Relaxed surfaces of GaIn3N4 (Pmn21)

Miller indices refer to the conventional cell with roughly a = 6.9 Å, b = 6.0 Å, c = 5.6 Å. A slab's termination, or an adsorbate's site, needn't be the most stable one. Unless it was free, the lattice is the bulk crystal's, which may come from another functional.

A (010) slab with O added as an adsorbate (4 Ga, 12 In, 16 N and 1 O atoms, net moment 0.1 μB), relaxed in r2SCAN with the first 20 atoms held:
33
Lattice="5.5855 0 0 0 6.9047 0 0 0 24.6334" pbc="T T F"
N 0.627 3.452 5.929
N 0.875 0 6.166
In 2.652 3.452 6.219
Ga 2.653 0 6.489
N 3.471 1.635 7.02
In 0.04 1.729 6.969
In 0.04 5.176 6.969
N 3.471 5.27 7.02
In 2.801 1.735 9.148
N 0.643 1.842 9.121
N 0.643 5.063 9.121
In 2.801 5.169 9.148
Ga 0.028 3.452 10.033
In 0.039 0 10.075
N 3.661 3.452 10.055
N 3.454 0 10.225
N 0.661 3.452 11.909
N 0.868 0 12.079
Ga 2.82 0 12.1
In 2.832 3.452 12.059
N 3.447 1.606 13.017
In 0.025 1.708 13.009
In 0.025 5.197 13.009
N 3.446 5.299 13.018
N 0.667 1.797 15.127
In 2.839 1.777 15.117
N 0.666 5.101 15.127
In 2.839 5.123 15.118
Ga 5.475 3.449 15.659
N 3.689 3.451 16.001
N 3.343 6.903 16.213
In 0.161 6.901 16.286
O 2.312 6.901 17.196

A (010) slab with O added as an adsorbate (4 Ga, 12 In, 16 N and 1 O atoms), relaxed in r2SCAN with the first 20 atoms held:
33
Lattice="5.5855 0 0 0 6.9047 0 0 0 24.6334" pbc="T T F"
N 0.627 3.452 5.929
N 0.875 0 6.166
In 2.652 3.452 6.219
Ga 2.653 0 6.489
N 3.471 1.635 7.02
In 0.04 1.729 6.969
In 0.04 5.176 6.969
N 3.471 5.27 7.02
In 2.801 1.735 9.148
N 0.643 1.842 9.121
N 0.643 5.063 9.121
In 2.801 5.169 9.148
Ga 0.028 3.452 10.033
In 0.039 0 10.075
N 3.661 3.452 10.055
N 3.454 0 10.225
N 0.661 3.452 11.909
N 0.868 0 12.079
Ga 2.82 0 12.1
In 2.832 3.452 12.059
N 3.445 1.61 13.009
In 0.019 1.719 13.003
In 0.019 5.186 13.004
N 3.445 5.295 13.009
In 2.843 1.644 15.136
N 0.699 1.781 15.11
N 0.699 5.12 15.111
In 2.844 5.254 15.137
N 3.707 3.449 15.743
Ga 0.064 3.45 15.763
In 5.47 6.903 16.001
N 3.437 6.901 16.264
O 4.382 3.45 17.107

A (010) slab with O added as an adsorbate (4 Ga, 12 In, 16 N and 1 O atoms, net moment 0.2 μB), relaxed in r2SCAN with the first 20 atoms held:
33
Lattice="5.5855 0 0 0 6.9047 0 0 0 24.6334" pbc="T T F"
N 0.627 3.452 5.929
N 0.875 0 6.166
In 2.652 3.452 6.219
Ga 2.653 0 6.489
N 3.471 1.635 7.02
In 0.04 1.729 6.969
In 0.04 5.176 6.969
N 3.471 5.27 7.02
In 2.801 1.735 9.148
N 0.643 1.842 9.121
N 0.643 5.063 9.121
In 2.801 5.169 9.148
Ga 0.028 3.452 10.033
In 0.039 0 10.075
N 3.661 3.452 10.055
N 3.454 0 10.225
N 0.661 3.452 11.909
N 0.868 0 12.079
Ga 2.82 0 12.1
In 2.832 3.452 12.059
N 3.445 1.617 13.021
In 0.021 1.725 12.998
In 0.02 5.18 12.997
N 3.444 5.287 13.019
In 2.836 1.674 15.135
N 0.677 1.832 15.127
N 0.674 5.082 15.127
In 2.834 5.228 15.133
Ga 0.059 3.457 15.93
In 5.487 0.005 15.969
N 3.674 3.452 16.032
N 3.45 6.903 16.212
O 2.721 3.464 17.072

A (010) slab with S added as an adsorbate (4 Ga, 12 In, 16 N and 1 S atoms), relaxed in r2SCAN with the first 20 atoms held:
33
Lattice="5.5855 0 0 0 6.9047 0 0 0 24.6334" pbc="T T F"
N 0.627 3.452 5.929
N 0.875 0 6.166
In 2.652 3.452 6.219
Ga 2.653 0 6.489
N 3.471 1.635 7.02
In 0.04 1.729 6.969
In 0.04 5.176 6.969
N 3.471 5.27 7.02
In 2.801 1.735 9.148
N 0.643 1.842 9.121
N 0.643 5.063 9.121
In 2.801 5.169 9.148
Ga 0.028 3.452 10.033
In 0.039 0 10.075
N 3.661 3.452 10.055
N 3.454 0 10.225
N 0.661 3.452 11.909
N 0.868 0 12.079
Ga 2.82 0 12.1
In 2.832 3.452 12.059
N 3.445 1.603 13.017
In 0.026 1.707 13.011
In 0.026 5.197 13.011
N 3.445 5.301 13.017
N 0.675 1.789 15.108
In 2.844 1.761 15.128
N 0.676 5.111 15.107
In 2.844 5.139 15.128
Ga 5.499 3.45 15.634
N 3.711 3.45 15.962
N 3.475 6.902 16.219
In 0.132 6.902 16.295
S 2.336 6.902 17.629

A (010) slab with S added as an adsorbate (4 Ga, 12 In, 16 N and 1 S atoms), relaxed in r2SCAN with the first 20 atoms held:
33
Lattice="5.5855 0 0 0 6.9047 0 0 0 24.6334" pbc="T T F"
N 0.627 3.452 5.929
N 0.875 0 6.166
In 2.652 3.452 6.219
Ga 2.653 0 6.489
N 3.471 1.635 7.02
In 0.04 1.729 6.969
In 0.04 5.176 6.969
N 3.471 5.27 7.02
In 2.801 1.735 9.148
N 0.643 1.842 9.121
N 0.643 5.063 9.121
In 2.801 5.169 9.148
Ga 0.028 3.452 10.033
In 0.039 0 10.075
N 3.661 3.452 10.055
N 3.454 0 10.225
N 0.661 3.452 11.909
N 0.868 0 12.079
Ga 2.82 0 12.1
In 2.832 3.452 12.059
N 3.446 1.615 13.013
In 0.024 1.721 13.009
In 0.023 5.184 13.007
N 3.446 5.29 13.011
In 2.832 1.661 15.131
N 0.682 1.794 15.11
N 0.682 5.108 15.107
In 2.831 5.245 15.127
Ga 0.068 3.451 15.843
N 3.674 3.455 15.854
In 5.463 6.902 16.018
N 3.423 -0.001 16.23
S 4.299 3.461 17.585

A (010) slab (4 Ga, 12 In and 16 N atoms), relaxed in r2SCAN with the first 20 atoms held:
32
Lattice="5.5855 0 0 0 6.9047 0 0 0 24.6334" pbc="T T F"
N 0.627 3.452 5.929
N 0.875 0 6.166
In 2.652 3.452 6.219
Ga 2.653 0 6.489
N 3.471 1.635 7.02
In 0.04 1.729 6.969
In 0.04 5.176 6.969
N 3.471 5.27 7.02
In 2.801 1.735 9.148
N 0.643 1.842 9.121
N 0.643 5.063 9.121
In 2.801 5.169 9.148
Ga 0.028 3.452 10.033
In 0.039 0 10.075
N 3.661 3.452 10.055
N 3.454 0 10.225
N 0.661 3.452 11.909
N 0.868 0 12.079
Ga 2.82 0 12.1
In 2.832 3.452 12.059
N 3.437 1.611 13.011
In 0.01 1.717 12.986
In 0.01 5.188 12.986
N 3.438 5.294 13.011
N 0.685 1.816 15.113
N 0.685 5.088 15.113
In 2.839 1.723 15.163
In 2.839 5.181 15.162
Ga 5.452 3.452 15.643
In 5.451 0 15.918
N 3.675 3.452 15.966
N 3.425 0 16.204

A (010) slab (4 Ga, 12 In and 16 N atoms), relaxed in HSE06+D4 with the first 20 atoms held:
32
Lattice="5.5855 0 0 0 6.9047 0 0 0 24.6334" pbc="T T F"
N 0.627 3.452 5.929
N 0.875 0 6.166
In 2.652 3.452 6.219
Ga 2.653 0 6.489
N 3.471 1.635 7.02
In 0.04 1.729 6.969
In 0.04 5.176 6.969
N 3.471 5.27 7.02
In 2.801 1.735 9.148
N 0.643 1.842 9.121
N 0.643 5.063 9.121
In 2.801 5.169 9.148
Ga 0.028 3.452 10.033
In 0.039 0 10.075
N 3.661 3.452 10.055
N 3.454 0 10.225
N 0.661 3.452 11.909
N 0.868 0 12.079
Ga 2.82 0 12.1
In 2.832 3.452 12.059
In 0.002 1.717 12.943
In 0.002 5.187 12.943
N 3.443 1.616 12.978
N 3.443 5.289 12.978
In 2.825 1.723 15.107
N 0.679 1.815 15.055
N 0.679 5.09 15.055
In 2.825 5.181 15.107
Ga 5.445 3.452 15.565
In 5.441 0 15.813
N 3.669 3.452 15.864
N 3.431 0 16.109

A (010) slab with O added as an adsorbate (4 Ga, 12 In, 16 N and 1 O atoms, net moment 2 μB), relaxed in HSE06+D4 with the first 20 atoms held:
33
Lattice="5.5855 0 0 0 6.9047 0 0 0 24.6334" pbc="T T F"
N 0.627 3.452 5.929
N 0.875 0 6.166
In 2.652 3.452 6.219
Ga 2.653 0 6.489
N 3.471 1.635 7.02
In 0.04 1.729 6.969
In 0.04 5.176 6.969
N 3.471 5.27 7.02
In 2.801 1.735 9.148
N 0.643 1.842 9.121
N 0.643 5.063 9.121
In 2.801 5.169 9.148
Ga 0.028 3.452 10.033
In 0.039 0 10.075
N 3.661 3.452 10.055
N 3.454 0 10.225
N 0.661 3.452 11.909
N 0.868 0 12.079
Ga 2.82 0 12.1
In 2.832 3.452 12.059
N 3.46 1.605 12.989
In 0.028 1.703 12.991
In 0.028 5.202 12.991
N 3.46 5.299 12.989
In 2.787 1.79 15.018
In 2.787 5.115 15.018
N 0.658 1.782 15.101
N 0.658 5.122 15.101
Ga 5.477 3.452 15.588
N 3.677 3.452 15.867
N 3.423 0 16.21
In 0.153 0 16.398
O 2.635 -0.001 17.235

A (010) slab with S added as an adsorbate (4 Ga, 12 In, 16 N and 1 S atoms), relaxed in HSE06+D4 with the first 20 atoms held:
33
Lattice="5.5855 0 0 0 6.9047 0 0 0 24.6334" pbc="T T F"
N 0.627 3.452 5.929
N 0.875 0 6.166
In 2.652 3.452 6.219
Ga 2.653 0 6.489
N 3.471 1.635 7.02
In 0.04 1.729 6.969
In 0.04 5.176 6.969
N 3.471 5.27 7.02
In 2.801 1.735 9.148
N 0.643 1.842 9.121
N 0.643 5.063 9.121
In 2.801 5.169 9.148
Ga 0.028 3.452 10.033
In 0.039 0 10.075
N 3.661 3.452 10.055
N 3.454 0 10.225
N 0.661 3.452 11.909
N 0.868 0 12.079
Ga 2.82 0 12.1
In 2.832 3.452 12.059
N 3.452 1.609 12.984
In 0.019 1.707 12.971
In 0.019 5.198 12.971
N 3.452 5.296 12.984
N 0.68 1.794 15.049
N 0.68 5.111 15.049
In 2.838 1.764 15.071
In 2.838 5.141 15.071
Ga 5.498 3.452 15.56
N 3.712 3.452 15.863
N 3.477 0 16.131
In 0.129 0 16.194
S 2.336 0 17.525
